Relaxed structures from a DFT study of a single Pt adatom on Pt(111) with a quarter monolayer of O

They can include metastable forms and reference structures, such as a clean host or a free molecule. Learned potentials proposed many of the starting structures, and made any amorphous part.

A clean slab (O4Pt64), relaxed in r2SCAN+rVV10 with the first 32 atoms held:
68
Lattice="11.1036 0 0 5.5518 9.616 0 0 0 23.5" pbc="T T F"
Pt 1.388 0.801 2
Pt 4.164 0.801 2
Pt 6.94 0.801 2
Pt 9.716 0.801 2
Pt 2.776 3.205 2
Pt 5.552 3.205 2
Pt 8.328 3.205 2
Pt 11.104 3.205 2
Pt 4.164 5.609 2
Pt 6.94 5.609 2
Pt 9.716 5.609 2
Pt 12.492 5.609 2
Pt 5.552 8.013 2
Pt 8.328 8.013 2
Pt 11.104 8.013 2
Pt 13.88 8.013 2
Pt 2.776 1.603 4.266
Pt 5.552 1.603 4.266
Pt 8.328 1.603 4.266
Pt 11.104 1.603 4.266
Pt 4.164 4.007 4.266
Pt 6.94 4.007 4.266
Pt 9.716 4.007 4.266
Pt 12.492 4.007 4.266
Pt 5.552 6.411 4.266
Pt 8.328 6.411 4.266
Pt 11.104 6.411 4.266
Pt 13.879 6.411 4.266
Pt 6.94 8.815 4.266
Pt 9.716 8.815 4.266
Pt 12.492 8.815 4.266
Pt 15.267 8.815 4.266
Pt 2.776 0.007 6.499
Pt 8.328 0.007 6.499
Pt 1.394 2.401 6.499
Pt 4.158 2.401 6.499
Pt 6.946 2.401 6.499
Pt 9.71 2.401 6.499
Pt 5.552 4.815 6.499
Pt 11.104 4.815 6.499
Pt 4.17 7.208 6.499
Pt 6.934 7.208 6.499
Pt 9.722 7.208 6.499
Pt 12.486 7.208 6.499
Pt 0 0 6.614
Pt 5.552 0 6.614
Pt 2.776 4.808 6.614
Pt 8.328 4.808 6.614
Pt 5.552 3.205 8.721
Pt 11.104 3.205 8.721
Pt 8.328 8.013 8.721
Pt 13.88 8.013 8.721
Pt 1.335 0.771 8.862
Pt 4.217 0.771 8.862
Pt 6.887 0.771 8.862
Pt 9.769 0.771 8.862
Pt 2.776 3.266 8.862
Pt 8.328 3.266 8.862
Pt 4.111 5.579 8.862
Pt 6.993 5.579 8.862
Pt 9.663 5.579 8.862
Pt 12.544 5.579 8.862
Pt 5.552 8.074 8.862
Pt 11.104 8.074 8.862
O 2.776 1.603 9.99
O 8.328 1.603 9.99
O 5.552 6.411 9.99
O 11.104 6.411 9.99

A clean slab (O4Pt64), relaxed in PBEsol with the first 32 atoms held:
68
Lattice="11.0829 0 0 5.5415 9.5981 0 0 0 23.4563" pbc="T T F"
Pt 1.385 0.8 1.996
Pt 4.156 0.8 1.996
Pt 6.927 0.8 1.996
Pt 9.698 0.8 1.996
Pt 2.771 3.199 1.996
Pt 5.542 3.199 1.996
Pt 8.312 3.199 1.996
Pt 11.083 3.199 1.996
Pt 4.156 5.599 1.996
Pt 6.927 5.599 1.996
Pt 9.697 5.599 1.996
Pt 12.468 5.599 1.996
Pt 5.542 7.998 1.996
Pt 8.312 7.998 1.996
Pt 11.083 7.998 1.996
Pt 13.854 7.998 1.996
Pt 2.771 1.6 4.259
Pt 5.542 1.6 4.259
Pt 8.312 1.6 4.259
Pt 11.083 1.6 4.259
Pt 4.156 3.999 4.259
Pt 6.927 3.999 4.259
Pt 9.698 3.999 4.259
Pt 12.468 3.999 4.259
Pt 5.542 6.399 4.259
Pt 8.312 6.399 4.259
Pt 11.083 6.399 4.259
Pt 13.854 6.399 4.259
Pt 6.927 8.798 4.259
Pt 9.697 8.798 4.259
Pt 12.468 8.798 4.259
Pt 15.239 8.798 4.259
Pt 2.771 0.006 6.485
Pt 8.312 0.006 6.485
Pt 1.391 2.396 6.485
Pt 4.151 2.396 6.485
Pt 6.932 2.396 6.485
Pt 9.692 2.396 6.485
Pt 5.542 4.805 6.485
Pt 11.083 4.805 6.485
Pt 4.162 7.195 6.485
Pt 6.921 7.195 6.485
Pt 9.703 7.195 6.485
Pt 12.463 7.195 6.485
Pt 0 0 6.599
Pt 5.542 0 6.599
Pt 2.771 4.799 6.599
Pt 8.312 4.799 6.599
Pt 5.542 3.199 8.7
Pt 11.083 3.199 8.7
Pt 8.312 7.998 8.7
Pt 13.854 7.998 8.7
Pt 1.339 0.773 8.832
Pt 4.202 0.773 8.832
Pt 6.881 0.773 8.832
Pt 9.744 0.773 8.832
Pt 2.771 3.253 8.832
Pt 8.312 3.253 8.832
Pt 4.11 5.572 8.832
Pt 6.973 5.572 8.832
Pt 9.651 5.572 8.832
Pt 12.514 5.572 8.832
Pt 5.542 8.052 8.832
Pt 11.083 8.052 8.832
O 2.771 1.6 9.982
O 8.312 1.6 9.982
O 5.542 6.399 9.982
O 11.083 6.399 9.982

A clean slab (O4Pt64), relaxed in RPBE with the first 32 atoms held:
68
Lattice="11.2939 0 0 5.6469 9.7808 0 0 0 23.9028" pbc="T T F"
Pt 1.412 0.815 2.034
Pt 4.235 0.815 2.034
Pt 7.059 0.815 2.034
Pt 9.882 0.815 2.034
Pt 2.824 3.26 2.034
Pt 5.647 3.26 2.034
Pt 8.47 3.26 2.034
Pt 11.294 3.26 2.034
Pt 4.235 5.705 2.034
Pt 7.059 5.705 2.034
Pt 9.882 5.705 2.034
Pt 12.706 5.705 2.034
Pt 5.647 8.151 2.034
Pt 8.47 8.151 2.034
Pt 11.294 8.151 2.034
Pt 14.117 8.151 2.034
Pt 2.824 1.63 4.34
Pt 5.647 1.63 4.34
Pt 8.47 1.63 4.34
Pt 11.294 1.63 4.34
Pt 4.235 4.075 4.34
Pt 7.059 4.075 4.34
Pt 9.882 4.075 4.34
Pt 12.706 4.075 4.34
Pt 5.647 6.521 4.34
Pt 8.47 6.521 4.34
Pt 11.294 6.521 4.34
Pt 14.117 6.521 4.34
Pt 7.059 8.966 4.34
Pt 9.882 8.966 4.34
Pt 12.706 8.966 4.34
Pt 15.529 8.966 4.34
Pt 2.824 0.007 6.606
Pt 8.47 0.007 6.606
Pt 1.418 2.442 6.606
Pt 4.229 2.442 6.606
Pt 7.065 2.442 6.606
Pt 9.876 2.442 6.606
Pt 5.647 4.898 6.606
Pt 11.294 4.898 6.606
Pt 4.242 7.332 6.606
Pt 7.052 7.332 6.606
Pt 9.889 7.332 6.606
Pt 12.699 7.332 6.606
Pt 0 0 6.733
Pt 5.647 0 6.733
Pt 2.824 4.89 6.733
Pt 8.47 4.89 6.733
Pt 5.647 3.26 8.859
Pt 11.294 3.26 8.859
Pt 8.47 8.151 8.859
Pt 14.117 8.151 8.859
Pt 1.358 0.784 9.013
Pt 4.289 0.784 9.013
Pt 7.005 0.784 9.013
Pt 9.936 0.784 9.013
Pt 2.824 3.322 9.013
Pt 8.47 3.322 9.013
Pt 4.182 5.675 9.013
Pt 7.112 5.675 9.013
Pt 9.829 5.675 9.013
Pt 12.759 5.675 9.013
Pt 5.647 8.213 9.013
Pt 11.294 8.213 9.013
O 2.824 1.63 10.159
O 8.47 1.63 10.159
O 5.647 6.521 10.159
O 11.294 6.521 10.159
